Relaxed point defects in AgPS (Pnma)

Each is one defect in a periodic cell, named by the atoms that it adds and removes. Nearby atoms may have rearranged, and its site needn't be the most stable one. Unless it was free, the lattice is the bulk crystal's, which may come from another functional.

Si in place of one P atom (Ag48P47S48Si, charge -1), relaxed in r2SCAN:
144
Lattice="0 10.6242 11.7556 0 10.6242 -11.7556 -11.9916 10.6242 0" pbc="T T T"
S -1.964 11.514 -10.418
S -7.861 18.603 -10.19
Si -11.969 22.137 -9.615
Ag -4.215 15.025 -9.37
Ag -7.761 16.837 -8.275
Ag -7.79 20.422 -8.275
P -0.01 9.713 -8.094
P -0.011 13.31 -8.092
S -4.111 13.277 -7.437
S -4.113 16.812 -7.448
S -10.112 16.813 -7.252
S -10.099 20.341 -7.219
P -6.007 13.282 -6.625
P -6.008 16.828 -6.623
P -6.018 20.371 -6.626
Ag -1.734 9.646 -6.422
Ag -1.738 13.371 -6.422
Ag -1.749 16.821 -6.414
Ag -10.256 22.138 -5.361
Ag -10.238 15.061 -5.338
Ag -10.245 18.61 -5.329
P -5.983 11.511 -5.144
P -5.99 15.055 -5.146
P -5.98 18.598 -5.14
S -1.866 11.514 -4.555
S -1.885 7.945 -4.469
S -1.892 15.082 -4.468
S -1.88 18.603 -4.504
S -7.876 11.503 -4.317
S -7.88 15.043 -4.312
S -7.869 18.579 -4.307
S -7.879 22.13 -4.325
P -11.976 15.054 -3.681
P -11.972 18.585 -3.668
P -11.978 22.139 -3.697
P -11.979 25.691 -3.666
Ag -4.254 7.959 -3.486
Ag -4.209 11.512 -3.515
Ag -4.259 15.063 -3.484
Ag -4.234 18.617 -3.479
Ag -7.718 9.734 -2.405
Ag -7.72 13.265 -2.403
Ag -7.756 16.809 -2.387
Ag -7.749 20.37 -2.407
Ag -7.754 23.892 -2.407
P 0.001 2.659 -2.211
P -0.004 6.195 -2.188
P -0.016 9.745 -2.208
P -0.02 13.284 -2.206
P -0.008 16.835 -2.189
S -4.11 6.196 -1.567
S -4.092 9.741 -1.591
S -4.094 13.284 -1.591
S -4.111 16.83 -1.568
S -4.108 20.364 -1.548
S -10.086 13.294 -1.417
S -10.105 16.822 -1.353
S -10.108 20.371 -1.392
S -10.111 23.904 -1.392
S -10.107 27.45 -1.357
P -6.002 6.197 -0.737
P -5.979 9.743 -0.747
P -5.981 13.276 -0.746
P -6.002 16.823 -0.737
P -6.01 20.366 -0.744
P -6.012 23.903 -0.745
Ag -1.711 2.594 -0.536
Ag -1.746 6.162 -0.535
Ag -1.747 9.734 -0.548
Ag -1.751 13.28 -0.545
Ag -1.751 16.866 -0.538
Ag -1.704 20.421 -0.527
Ag -10.239 11.516 0.512
Ag -10.236 15.007 0.55
Ag -10.23 18.618 0.541
Ag -10.246 22.142 0.524
Ag -10.231 25.666 0.538
Ag -10.235 29.266 0.549
P -5.968 7.971 0.741
P -5.947 11.511 0.732
P -5.968 15.051 0.74
P -5.975 18.601 0.74
P -5.994 22.136 0.744
P -5.976 25.669 0.742
S -1.865 4.425 1.374
S -1.875 7.974 1.367
S -1.875 11.512 1.368
S -1.875 15.055 1.361
S -1.867 18.601 1.378
S -7.859 11.51 1.513
S -7.861 15.039 1.564
S -7.868 18.592 1.57
S -7.897 22.132 1.554
S -7.87 25.674 1.572
P -11.969 15.072 2.227
P -11.974 18.614 2.201
P -11.973 22.136 2.196
P -11.975 25.659 2.198
P -11.968 29.2 2.226
Ag -4.223 7.966 2.4
Ag -4.216 11.513 2.404
Ag -4.22 15.072 2.394
Ag -4.218 18.637 2.39
Ag -4.242 22.139 2.383
Ag -7.792 13.228 3.484
Ag -7.763 16.81 3.479
Ag -7.753 20.377 3.478
Ag -7.758 23.891 3.48
P -0.013 6.223 3.674
P -0.008 9.751 3.677
P -0.014 13.272 3.676
P -0.015 16.801 3.673
S -4.116 9.74 4.314
S -4.119 13.294 4.31
S -4.116 16.843 4.307
S -4.107 20.381 4.322
S -10.1 13.306 4.539
S -10.11 16.83 4.505
S -10.106 20.362 4.506
S -10.111 23.9 4.506
P -6.019 13.279 5.129
P -6.011 16.822 5.131
P -6.005 20.367 5.131
Ag -1.748 9.748 5.338
Ag -1.755 13.274 5.339
Ag -1.751 16.826 5.339
Ag -10.257 15.043 6.427
Ag -10.233 18.583 6.418
Ag -10.238 22.134 6.419
P -5.979 11.511 6.617
P -5.984 15.051 6.614
P -5.988 18.592 6.609
S -1.894 11.513 7.258
S -1.882 15.049 7.251
S -7.875 15.056 7.444
S -7.877 18.589 7.444
P -11.974 18.598 8.074
P -11.983 22.137 8.066
Ag -4.246 11.505 8.293
Ag -4.239 15.034 8.274
Ag -7.756 16.818 9.369
P -11.989 20.366 9.547
S -4.113 13.285 10.2
S -10.085 20.352 10.339

One interstitial H atom (Ag24HP24S24, charge +1), relaxed in r2SCAN:
73
Lattice="0 0 -11.7556 -11.9916 0 0 0 10.6242 -5.8778" pbc="T T T"
S -7.906 8.055 -16.136
H -7.947 10.213 -16.118
P -0.002 7.961 -15.435
Ag -4.258 7.968 -15.229
Ag -7.747 6.172 -14.153
P -0.02 6.209 -13.959
P -0.042 9.745 -13.963
Ag -7.859 9.167 -13.86
S -4.1 6.192 -13.312
S -4.139 9.738 -13.331
S -10.097 2.706 -13.188
S -10.112 6.245 -13.138
S -10.149 9.808 -13.113
P -5.964 2.681 -12.555
P -5.994 6.201 -12.486
P -6.002 9.691 -12.447
Ag -1.721 2.664 -12.287
Ag -1.74 6.182 -12.288
Ag -1.783 9.745 -12.309
Ag -10.401 0.976 -11.312
Ag -10.299 4.434 -11.265
Ag -10.198 7.989 -11.213
P -5.899 0.91 -11.101
P -5.949 4.421 -11.04
P -5.939 7.942 -10.969
S -1.906 0.872 -10.387
S -1.892 4.41 -10.38
S -1.857 7.957 -10.403
S -7.916 0.962 -10.348
S -7.886 4.313 -10.289
S -7.847 7.918 -10.163
P -0.018 0.89 -9.551
P -11.988 4.427 -9.561
P -11.96 7.971 -9.57
Ag -4.261 0.922 -9.347
Ag -4.242 4.475 -9.345
Ag -4.178 7.926 -9.34
Ag -7.714 6.064 -8.33
Ag -7.78 9.719 -8.295
Ag -7.82 2.92 -8.174
P -0.042 2.681 -8.076
P -0.004 6.217 -8.094
P -0.02 9.751 -8.087
S -4.094 9.732 -7.467
S -4.135 2.657 -7.448
S -4.091 6.186 -7.406
S -10.085 6.218 -7.302
S -10.148 2.678 -7.231
S -10.122 9.766 -7.243
P -5.991 9.728 -6.679
P -6.019 2.657 -6.607
P -6.002 6.174 -6.627
Ag -1.782 2.658 -6.42
Ag -1.708 6.22 -6.407
Ag -1.743 9.737 -6.41
Ag -10.24 4.488 -5.353
Ag -10.312 7.914 -5.386
Ag -10.236 0.921 -5.318
P -5.966 7.987 -5.165
P -5.994 0.884 -5.136
P -5.972 4.441 -5.125
S -1.884 0.871 -4.521
S -1.878 4.422 -4.523
S -1.897 7.96 -4.499
S -7.888 0.889 -4.313
S -7.879 4.482 -4.317
P -11.987 0.885 -3.689
P -11.979 4.433 -3.696
Ag -4.231 0.9 -3.505
Ag -4.217 4.477 -3.485
Ag -7.722 2.664 -2.438
P -0.017 2.678 -2.226
S -4.068 2.642 -1.597

One interstitial H atom (Ag24HP24S24, charge -1), loosely relaxed in r2SCAN:
73
Lattice="0 0 -11.7556 -11.9916 0 0 0 10.6242 -5.8778" pbc="T T T"
S -7.888 7.956 -16.119
H -5.883 9.821 -15.705
P -0.006 7.978 -15.436
Ag -4.282 7.809 -15.232
Ag -7.725 6.198 -14.18
Ag -7.882 9.65 -14.074
P -0.018 6.212 -13.966
P -0.052 9.765 -13.958
S -4.181 9.742 -13.371
S -4.132 6.184 -13.272
S -10.076 2.654 -13.187
S -10.113 6.196 -13.151
S -10.196 9.744 -13.045
P -6.005 2.768 -12.474
P -6.037 6.279 -12.452
P -6.052 9.766 -12.485
Ag -1.803 2.728 -12.368
Ag -1.753 6.17 -12.301
Ag -1.848 9.779 -12.34
Ag -10.18 0.86 -11.24
Ag -10.239 4.369 -11.246
Ag -10.196 7.897 -11.193
P -5.983 4.476 -11.109
P -5.984 8.066 -11.017
P -5.915 0.364 -10.616
S -1.801 0.876 -10.48
S -1.89 4.402 -10.377
S -1.875 7.963 -10.419
S -7.884 4.384 -10.252
S -7.884 0.844 -10.1
S -7.871 8.006 -10.144
P -11.938 0.889 -9.581
P -11.979 4.422 -9.577
P -11.98 7.961 -9.581
Ag -4.286 4.512 -9.402
Ag -4.23 8.095 -9.371
Ag -4.003 1.17 -9.323
Ag -7.704 2.642 -8.311
Ag -7.756 6.09 -8.349
Ag -7.694 9.777 -8.236
P -11.984 2.664 -8.099
P -0.016 6.21 -8.101
P 0.001 9.75 -8.096
S -4.117 6.27 -7.487
S -4.095 2.77 -7.394
S -4.113 9.804 -7.422
S -10.089 2.669 -7.278
S -10.113 6.23 -7.283
S -10.101 9.745 -7.27
P -6.024 6.095 -6.69
P -6.016 2.638 -6.619
P -5.979 9.632 -6.548
Ag -1.763 9.663 -6.462
Ag -1.709 2.616 -6.41
Ag -1.765 6.211 -6.437
Ag -10.305 4.43 -5.399
Ag -10.173 0.94 -5.294
Ag -10.257 7.964 -5.346
P -5.998 4.407 -5.195
P -5.994 7.795 -5.201
P -5.979 0.912 -5.147
S -1.889 0.863 -4.498
S -1.886 4.421 -4.526
S -1.903 7.96 -4.501
S -7.92 4.522 -4.448
S -7.843 0.968 -4.245
P -11.979 0.897 -3.689
P -11.989 4.435 -3.693
Ag -4.275 1 -3.463
Ag -4.292 4.498 -3.511
Ag -7.667 2.96 -2.426
P 0 2.676 -2.203
S -4.101 2.743 -1.637

One interstitial H atom (Ag24HP24S24, atomic moments summing to 0.4 μB), loosely relaxed in r2SCAN:
73
Lattice="0 0 -11.7556 -11.9916 0 0 0 10.6242 -5.8778" pbc="T T T"
S -7.885 8.027 -16.153
H -7.876 10.233 -16.168
P -11.989 7.964 -15.437
Ag -4.287 7.949 -15.239
Ag -7.714 6.193 -14.188
P -0.016 6.21 -13.957
P -0.031 9.748 -13.96
Ag -7.84 9.197 -13.912
S -4.115 6.211 -13.305
S -4.15 9.747 -13.344
S -10.103 2.702 -13.186
S -10.104 6.24 -13.145
S -10.138 9.807 -13.109
P -5.989 2.778 -12.5
P -6.01 6.281 -12.47
P -6.012 9.714 -12.447
Ag -1.757 2.663 -12.294
Ag -1.751 6.183 -12.292
Ag -1.79 9.749 -12.311
Ag -10.366 0.964 -11.3
P -5.847 0.961 -11.196
Ag -10.276 4.436 -11.249
Ag -10.2 7.983 -11.207
P -5.939 4.521 -11.058
P -5.935 7.994 -10.973
S -1.901 0.873 -10.373
S -7.867 0.978 -10.398
S -1.896 4.408 -10.373
S -1.874 7.957 -10.394
S -7.872 4.328 -10.286
S -7.845 7.917 -10.164
P -0.008 0.889 -9.555
P -11.99 4.428 -9.561
P -11.973 7.974 -9.568
Ag -4.302 0.937 -9.361
Ag -4.27 4.5 -9.33
Ag -4.216 7.962 -9.298
Ag -7.775 2.762 -8.257
Ag -7.703 6.03 -8.328
Ag -7.741 9.697 -8.272
P -0.027 2.677 -8.076
P -0.01 6.218 -8.088
P -0.025 9.755 -8.08
S -4.138 2.658 -7.443
S -4.114 6.189 -7.389
S -4.116 9.741 -7.428
S -10.123 2.684 -7.251
S -10.091 6.221 -7.298
S -10.121 9.767 -7.253
P -6.03 2.588 -6.608
P -6.031 6.074 -6.597
P -6.017 9.678 -6.592
Ag -1.78 2.651 -6.424
Ag -1.734 6.236 -6.414
Ag -1.771 9.744 -6.42
Ag -10.284 7.923 -5.373
Ag -10.232 0.941 -5.315
Ag -10.234 4.474 -5.35
P -5.966 4.347 -5.15
P -5.945 7.886 -5.221
P -5.985 0.862 -5.128
S -1.903 0.873 -4.506
S -1.88 4.429 -4.525
S -1.894 7.971 -4.49
S -7.881 0.88 -4.297
S -7.872 4.46 -4.329
P -0.006 0.889 -3.688
P -11.983 4.431 -3.694
Ag -4.24 4.467 -3.481
Ag -4.275 0.9 -3.441
Ag -7.701 2.684 -2.427
P -0.025 2.678 -2.216
S -4.091 2.689 -1.58

One interstitial O atom (Ag24OP24S24, charge -2), loosely relaxed in r2SCAN:
73
Lattice="0 0 -11.7556 -11.9916 0 0 0 10.6242 -5.8778" pbc="T T T"
O -11.205 10.154 -16.897
S -7.901 8.022 -16.083
P -11.98 7.793 -15.314
Ag -4.198 7.999 -15.26
Ag -7.807 6.25 -14.152
Ag -7.828 9.751 -14.136
P -0.026 9.606 -13.986
P -0.054 6.102 -13.835
S -4.176 6.219 -13.307
S -4.15 9.763 -13.343
S -10.195 2.688 -13.093
S -10.126 6.196 -13.06
S -10.129 9.721 -13.094
P -6.012 2.663 -12.464
P -6.065 6.226 -12.474
P -6.037 9.762 -12.515
Ag -1.765 9.741 -12.333
Ag -1.716 2.531 -12.188
Ag -1.832 6.054 -12.238
Ag -10.253 7.995 -11.19
Ag -10.322 4.458 -11.136
P -5.88 0.949 -10.957
P -6.01 4.472 -10.985
P -6.004 8.004 -11.003
S -2.03 7.944 -10.468
S -1.781 0.798 -10.374
S -1.916 4.365 -10.317
S -7.797 0.928 -10.194
S -7.912 4.457 -10.178
S -7.874 8.045 -10.137
P -11.675 0.468 -9.886
P -0.124 8.067 -9.67
Ag -4.084 1.009 -9.35
P -0.031 4.49 -9.432
Ag -4.255 4.456 -9.328
Ag -4.282 7.988 -9.321
P -0.062 9.797 -8.275
Ag -7.548 10.006 -8.327
Ag -7.873 2.666 -8.224
Ag -7.896 6.209 -8.236
P -0.149 6.331 -8.135
P -0.11 2.855 -8.022
S -10.069 9.434 -7.916
S -4.111 2.691 -7.369
S -4.189 6.206 -7.405
S -4.053 9.731 -7.419
S -10.154 2.775 -7.187
S -10.268 6.185 -7.242
P -6.04 2.673 -6.642
P -6.091 6.229 -6.606
P -5.935 9.8 -6.58
Ag -1.646 9.86 -6.478
Ag -1.738 3.199 -6.318
Ag -1.79 6.249 -6.349
Ag -10.352 0.94 -5.448
Ag -10.276 7.866 -5.351
Ag -10.342 4.413 -5.266
P -5.995 0.931 -5.16
P -6.062 4.455 -5.127
P -5.994 7.994 -5.121
S -1.93 0.99 -4.647
S -1.845 7.986 -4.459
S -7.924 0.956 -4.416
S -7.937 4.454 -4.265
S -1.99 4.56 -4.245
P -0.057 0.957 -3.769
P -0.043 4.408 -3.565
Ag -4.216 0.927 -3.498
Ag -4.409 4.423 -3.406
Ag -7.814 2.55 -2.345
P -0.09 2.627 -2.195
S -4.117 2.665 -1.529
Ag -9.313 0.458 -0.327

One interstitial O atom (Ag24OP24S24), loosely relaxed in r2SCAN:
73
Lattice="0 0 -11.7556 -11.9916 0 0 0 10.6242 -5.8778" pbc="T T T"
S -7.9 8.023 -16.114
P -11.977 7.982 -15.451
Ag -4.276 7.945 -15.239
Ag -7.769 6.25 -14.177
Ag -7.693 9.707 -14.191
P -0.043 6.236 -13.971
P -11.936 9.798 -13.99
S -4.14 6.131 -13.34
S -10.11 2.732 -13.163
S -10.135 6.258 -13.157
S -4.097 9.515 -13.164
S -10.051 9.784 -13.146
P -6.021 2.713 -12.569
P -6.033 6.213 -12.517
P -6.025 9.737 -12.469
Ag -1.776 2.721 -12.299
Ag -1.787 6.196 -12.301
Ag -1.664 9.908 -12.311
Ag -10.148 0.932 -11.308
P -6.032 0.896 -11.172
Ag -10.252 4.501 -11.247
Ag -10.264 7.999 -11.244
P -6 4.453 -11.047
P -6.021 7.991 -11.014
S -1.72 0.906 -10.401
S -1.895 4.435 -10.356
S -1.877 8.007 -10.443
O -4.826 0.896 -10.318
S -7.829 0.89 -10.223
S -7.897 4.395 -10.23
S -7.923 7.916 -10.209
P -11.818 0.913 -9.606
P -11.976 4.466 -9.571
P -0.002 7.996 -9.58
Ag -4.281 4.535 -9.362
Ag -4.224 8.057 -9.413
Ag -3.306 0.907 -8.506
Ag -7.705 2.639 -8.312
Ag -7.746 6.126 -8.307
Ag -7.769 9.654 -8.331
P -11.944 2.676 -8.105
P -0.038 6.239 -8.096
P -0.025 9.776 -8.082
S -4.138 6.301 -7.457
S -4.105 9.765 -7.472
S -10.06 2.715 -7.26
S -4.111 2.915 -7.295
S -10.124 6.246 -7.299
S -10.113 9.768 -7.279
P -6.017 9.698 -6.692
P -6.033 2.672 -6.59
P -6.028 6.195 -6.631
Ag -1.679 2.544 -6.434
Ag -1.781 6.261 -6.425
Ag -1.771 9.757 -6.413
Ag -10.262 4.502 -5.373
Ag -10.26 7.953 -5.375
Ag -10.234 0.916 -5.35
P -5.998 7.975 -5.164
P -5.986 0.902 -5.137
P -6.022 4.435 -5.132
S -1.871 4.419 -4.573
S -1.892 0.9 -4.453
S -1.896 7.996 -4.487
S -7.883 0.896 -4.309
S -7.924 4.511 -4.331
P -11.969 0.914 -3.673
P 0.001 4.456 -3.705
Ag -4.274 0.924 -3.471
Ag -4.218 4.435 -3.538
Ag -7.763 2.715 -2.465
P -0.023 2.705 -2.21
S -4.11 2.664 -1.595

One interstitial Ni atom (Ag24NiP24S24, charge +2), loosely relaxed in r2SCAN:
73
Lattice="0 0 -11.7556 -11.9916 0 0 0 10.6242 -5.8778" pbc="T T T"
S -7.851 7.986 -16.116
P -11.951 7.976 -15.422
Ag -4.22 7.869 -15.232
Ag -7.681 6.339 -14.154
Ag -7.819 9.647 -14.108
P -11.971 6.209 -13.943
P -0.023 9.748 -13.931
S -4.119 9.675 -13.3
S -10.055 6.205 -13.163
S -4.034 6.214 -13.249
S -10.142 9.752 -13.065
S -10.186 2.676 -13.032
P -6.152 3 -12.794
P -5.949 6.338 -12.478
P -6.022 9.774 -12.48
Ag -1.761 9.766 -12.262
Ag -1.879 2.657 -12.249
Ag -1.659 6.227 -12.232
Ni -4.786 2.293 -11.3
Ag -10.199 0.824 -11.205
Ag -10.215 4.536 -11.2
Ag -10.228 7.904 -11.224
P -5.985 4.473 -11.121
P -5.935 8.047 -10.977
P -5.946 0.619 -10.844
S -1.855 0.867 -10.368
S -1.843 4.434 -10.355
S -1.853 7.984 -10.353
S -7.847 4.373 -10.231
S -7.852 7.923 -10.21
S -7.844 0.812 -10.12
P -11.941 0.896 -9.542
P -11.937 4.444 -9.532
P -11.947 7.97 -9.538
Ag -4.25 4.267 -9.389
Ag -4.205 8.106 -9.297
Ag -4.175 0.814 -9.203
Ag -7.686 2.654 -8.296
Ag -7.796 6.154 -8.31
Ag -7.702 9.641 -8.282
P -11.964 2.667 -8.066
P -11.97 9.743 -8.062
P -0.013 6.207 -8.043
S -4.144 6.176 -7.547
S -4.066 2.656 -7.363
S -10.055 2.658 -7.272
S -10.063 9.757 -7.264
S -4.067 9.807 -7.34
S -10.118 6.2 -7.204
P -6.022 6.156 -6.669
P -5.989 2.66 -6.587
P -5.989 9.667 -6.582
Ag -1.682 2.638 -6.39
Ag -1.824 6.239 -6.44
Ag -1.679 9.706 -6.376
Ag -10.242 7.998 -5.354
Ag -10.222 0.955 -5.32
Ag -10.229 4.361 -5.34
P -5.944 7.879 -5.156
P -5.962 0.9 -5.114
P -5.95 4.438 -5.142
S -1.863 0.893 -4.477
S -1.826 4.436 -4.534
S -1.858 7.959 -4.484
S -7.862 0.842 -4.295
S -7.854 4.522 -4.334
P -11.958 0.896 -3.653
P -11.948 4.428 -3.657
Ag -4.141 4.687 -3.551
Ag -4.212 0.767 -3.464
Ag -7.997 2.717 -2.55
P -0.062 2.658 -2.16
S -4.191 2.747 -1.743

One interstitial Ni atom (Ag24NiP24S24, charge +4), relaxed in r2SCAN:
73
Lattice="0 0 -11.7556 -11.9916 0 0 0 10.6242 -5.8778" pbc="T T T"
S -7.927 7.993 -16.119
P -0.021 7.928 -15.393
Ag -4.327 7.993 -15.175
Ag -7.801 6.248 -14.201
Ag -7.741 9.613 -14.148
P -0.042 6.175 -13.915
P -11.974 9.706 -13.935
S -4.167 6.186 -13.332
S -4.085 9.696 -13.259
S -10.035 2.729 -13.214
S -10.141 6.233 -13.087
S -10.09 9.736 -13.099
P -5.984 2.661 -12.495
P -6.068 6.201 -12.514
P -6.01 9.732 -12.485
Ag -1.647 2.75 -12.289
Ag -1.836 6.014 -12.291
Ag -1.723 9.756 -12.264
Ni -0.046 0.053 -11.75
Ag -10.293 4.411 -11.269
Ag -10.222 7.969 -11.184
Ag -9.94 1.379 -11.051
P -5.925 0.897 -11.01
P -6 4.444 -11.026
P -5.995 7.952 -10.999
S -1.737 0.787 -10.548
S -1.874 7.911 -10.465
S -1.911 4.355 -10.318
S -7.923 4.458 -10.257
S -7.878 7.991 -10.127
S -7.747 0.924 -10.024
P -11.923 0.814 -9.555
P -11.984 4.44 -9.556
P -0.043 7.951 -9.562
Ag -4.213 7.769 -9.382
Ag -4.298 0.752 -9.26
Ag -4.303 4.523 -9.329
Ag -7.657 9.894 -8.405
Ag -7.784 2.868 -8.251
Ag -7.678 6.114 -8.309
P -11.961 2.687 -8.061
P -0.012 6.2 -8.077
P -0.11 9.835 -8.049
S -4.266 9.719 -7.611
S -4.107 2.648 -7.514
S -4.065 6.184 -7.377
S -10.077 6.291 -7.334
S -10.124 2.72 -7.169
S -10.332 9.875 -7.003
P -5.991 2.684 -6.645
P -5.988 6.192 -6.608
Ag -2.091 9.269 -6.559
P -6.085 9.738 -6.619
Ag -1.777 2.687 -6.434
Ag -1.7 6.212 -6.36
Ag -10.278 0.873 -5.366
Ag -10.165 4.628 -5.355
Ag -10.317 7.843 -5.33
P -5.974 0.907 -5.16
P -5.922 4.432 -5.127
P -6.006 7.973 -5.136
S -1.896 0.901 -4.535
S -1.851 4.407 -4.523
S -7.902 0.938 -4.392
S -1.94 7.903 -4.421
S -7.826 4.443 -4.315
P -0.015 0.927 -3.688
P -11.943 4.463 -3.711
Ag -4.248 1.044 -3.488
Ag -4.2 4.354 -3.43
Ag -7.654 2.635 -2.466
P -11.958 2.706 -2.238
S -4.056 2.638 -1.497

One interstitial Ni atom (Ag24NiP24S24), loosely relaxed in r2SCAN:
73
Lattice="0 0 -11.7556 -11.9916 0 0 0 10.6242 -5.8778" pbc="T T T"
S -7.901 7.985 -16.102
P -0.024 7.841 -15.413
Ag -4.295 7.965 -15.222
Ag -7.739 6.222 -14.17
Ag -7.733 9.693 -14.168
P -0.087 9.6 -14.001
P -11.986 6.12 -13.943
S -4.094 6.166 -13.328
S -4.104 9.719 -13.314
S -10.159 9.846 -13.255
S -10.09 6.293 -13.136
S -10.151 2.653 -13.029
P -5.998 2.642 -12.506
P -5.997 6.189 -12.519
P -6.002 9.729 -12.498
Ag -1.725 2.833 -12.253
Ag -1.747 6.02 -12.272
Ag -1.757 9.594 -12.261
Ag -10.146 0.604 -11.278
Ag -10.203 8.165 -11.286
Ag -10.252 4.567 -11.23
P -5.992 0.887 -11.03
P -5.996 4.44 -11.048
P -5.984 7.964 -11.036
S -1.972 0.665 -10.63
S -1.853 7.796 -10.394
S -7.877 0.902 -10.187
S -7.885 4.445 -10.219
S -7.875 7.967 -10.206
S -1.815 4.278 -10.082
P -0.039 0.454 -9.794
P -11.937 8.141 -9.618
Ni -1.006 2.294 -9.483
Ag -4.234 0.797 -9.378
P -11.836 4.722 -9.411
Ag -4.236 7.89 -9.388
Ag -4.348 4.558 -9.322
Ag -7.727 2.695 -8.304
Ag -7.731 6.185 -8.277
Ag -7.725 9.774 -8.343
P -0.056 9.846 -8.175
P -11.928 6.507 -8.082
P -11.918 3.163 -7.88
S -4.191 9.74 -7.567
S -4.102 2.647 -7.512
S -4.068 6.205 -7.387
S -10.132 9.674 -7.418
S -10.015 2.698 -7.213
S -10.064 6.238 -7.224
P -5.986 2.647 -6.651
P -5.987 6.182 -6.61
Ag -1.863 9.458 -6.627
P -6.038 9.73 -6.645
Ag -1.815 2.81 -6.404
Ag -1.668 6.317 -6.419
Ag -10.272 0.885 -5.39
Ag -10.158 4.411 -5.303
Ag -10.282 8.013 -5.337
P -5.983 0.902 -5.164
P -6.001 7.972 -5.159
P -5.951 4.418 -5.143
S -1.862 0.883 -4.607
S -1.833 4.507 -4.454
S -1.926 7.968 -4.469
S -7.888 0.917 -4.358
S -7.821 4.429 -4.269
P -11.984 0.968 -3.708
P -11.918 4.414 -3.664
Ag -4.193 1.013 -3.552
Ag -4.21 4.377 -3.479
Ag -7.808 2.599 -2.358
P -0.015 2.697 -2.199
S -4.08 2.631 -1.535

One interstitial Ni atom (Ag24NiP24S24, charge +1, atomic moments summing to 0.8 μB), loosely relaxed in r2SCAN:
73
Lattice="0 0 -11.7556 -11.9916 0 0 0 10.6242 -5.8778" pbc="T T T"
S -7.857 7.982 -16.118
P -11.955 7.967 -15.42
Ag -4.229 7.891 -15.234
Ag -7.657 6.308 -14.158
Ag -7.816 9.609 -14.096
P -11.957 6.208 -13.949
P -0.02 9.746 -13.931
S -4.121 9.679 -13.3
S -10.04 6.215 -13.171
S -4.022 6.218 -13.245
S -10.139 9.76 -13.062
S -10.195 2.677 -13.02
P -6.152 2.995 -12.808
P -5.936 6.345 -12.473
P -6.022 9.775 -12.477
Ag -1.864 2.667 -12.257
Ag -1.761 9.755 -12.268
Ag -1.641 6.233 -12.239
Ni -4.81 2.323 -11.276
Ag -10.206 0.806 -11.194
Ag -10.223 4.554 -11.197
Ag -10.231 7.91 -11.214
P -5.99 4.481 -11.142
P -5.933 8.06 -10.98
P -5.965 0.631 -10.842
S -1.854 0.867 -10.361
S -1.863 4.439 -10.353
S -1.857 7.973 -10.347
S -7.847 4.357 -10.243
S -7.848 7.91 -10.208
S -7.856 0.81 -10.103
P -11.944 0.882 -9.532
P -11.953 4.438 -9.534
P -11.95 7.962 -9.534
Ag -4.281 4.277 -9.378
Ag -4.208 8.156 -9.301
Ag -4.176 0.819 -9.213
Ag -7.672 2.648 -8.286
Ag -7.798 6.124 -8.304
Ag -7.679 9.628 -8.283
P -11.955 2.668 -8.071
P -11.959 9.744 -8.064
P -0.018 6.208 -8.046
S -4.154 6.198 -7.558
S -4.055 2.656 -7.361
S -10.047 2.671 -7.276
S -10.048 9.76 -7.273
S -4.058 9.828 -7.323
S -10.121 6.204 -7.211
P -6.025 6.148 -6.667
P -5.979 2.659 -6.584
P -5.98 9.662 -6.571
Ag -1.835 6.231 -6.451
Ag -1.667 2.637 -6.392
Ag -1.659 9.708 -6.369
Ag -10.249 7.999 -5.352
Ag -10.235 0.967 -5.322
Ag -10.222 4.368 -5.33
P -5.952 7.877 -5.159
P -5.964 0.907 -5.122
P -5.949 4.441 -5.149
S -1.864 0.881 -4.482
S -1.827 4.424 -4.533
S -1.862 7.947 -4.483
S -7.866 0.83 -4.31
S -7.848 4.502 -4.332
P -11.964 0.889 -3.651
P -11.948 4.419 -3.658
Ag -4.145 4.731 -3.563
Ag -4.217 0.777 -3.474
Ag -8.018 2.663 -2.536
P -0.062 2.661 -2.167
S -4.189 2.756 -1.751

One interstitial Zn atom (Ag24P24S24Zn, charge +2), loosely relaxed in r2SCAN:
73
Lattice="0 0 -11.7556 -11.9916 0 0 0 10.6242 -5.8778" pbc="T T T"
S -7.885 7.97 -16.078
P -11.965 7.972 -15.448
Ag -4.268 7.889 -15.222
Ag -7.817 6.222 -14.142
Ag -7.737 9.665 -14.144
P -0.01 6.21 -13.979
P -0.004 9.727 -13.951
S -4.126 9.705 -13.369
S -4.155 6.127 -13.296
S -10.147 6.164 -13.079
S -10.104 9.726 -13.148
S -4.103 2.658 -13.03
P -6.093 2.648 -12.452
P -6.063 6.208 -12.491
P -6.002 9.738 -12.486
Ag -1.787 6.411 -12.383
Ag -1.776 9.736 -12.319
Ag -0.841 2.673 -11.942
Ag -10.326 1.104 -11.29
Ag -10.332 4.228 -11.284
Ag -10.235 7.973 -11.233
P -6.131 0.878 -11.012
P -6.132 4.429 -11.002
P -5.986 7.976 -11.011
Zn -3.275 2.629 -10.884
S -1.911 0.746 -10.381
S -1.914 4.536 -10.377
S -1.885 7.97 -10.379
S -7.994 0.86 -10.161
S -7.886 7.961 -10.204
S -7.992 4.434 -10.144
P -11.968 7.962 -9.575
P -11.97 0.906 -9.513
P -11.975 4.397 -9.498
Ag -4.249 8.008 -9.352
Ag -4.441 0.886 -9.284
Ag -4.397 4.457 -9.318
Ag -7.777 2.606 -8.257
Ag -7.756 6.226 -8.271
Ag -7.827 9.659 -8.262
P -0.012 6.232 -8.07
P -0.024 9.743 -8.094
P -0.066 2.659 -8.021
S -4.123 6.2 -7.477
S -4.17 9.777 -7.456
S -4.112 2.651 -7.426
S -10.113 6.263 -7.265
S -10.156 2.675 -7.236
S -10.156 9.82 -7.205
P -6.024 2.646 -6.61
P -6.015 6.184 -6.625
P -6.062 9.7 -6.623
Ag -1.819 9.518 -6.499
Ag -1.783 2.597 -6.364
Ag -1.771 6.247 -6.428
Ag -10.214 0.83 -5.363
Ag -10.187 4.492 -5.374
Ag -10.236 8.004 -5.351
P -5.982 4.429 -5.155
P -5.977 0.901 -5.133
P -5.99 7.955 -5.143
S -1.915 0.848 -4.496
S -1.875 4.417 -4.548
S -1.892 7.943 -4.475
S -7.873 0.849 -4.322
S -7.864 4.451 -4.315
P -11.961 4.464 -3.756
P -11.985 0.837 -3.742
Ag -4.202 4.553 -3.527
Ag -4.248 0.966 -3.421
Ag -7.586 2.624 -2.532
P -11.893 2.668 -2.349
S -9.959 2.686 -1.588
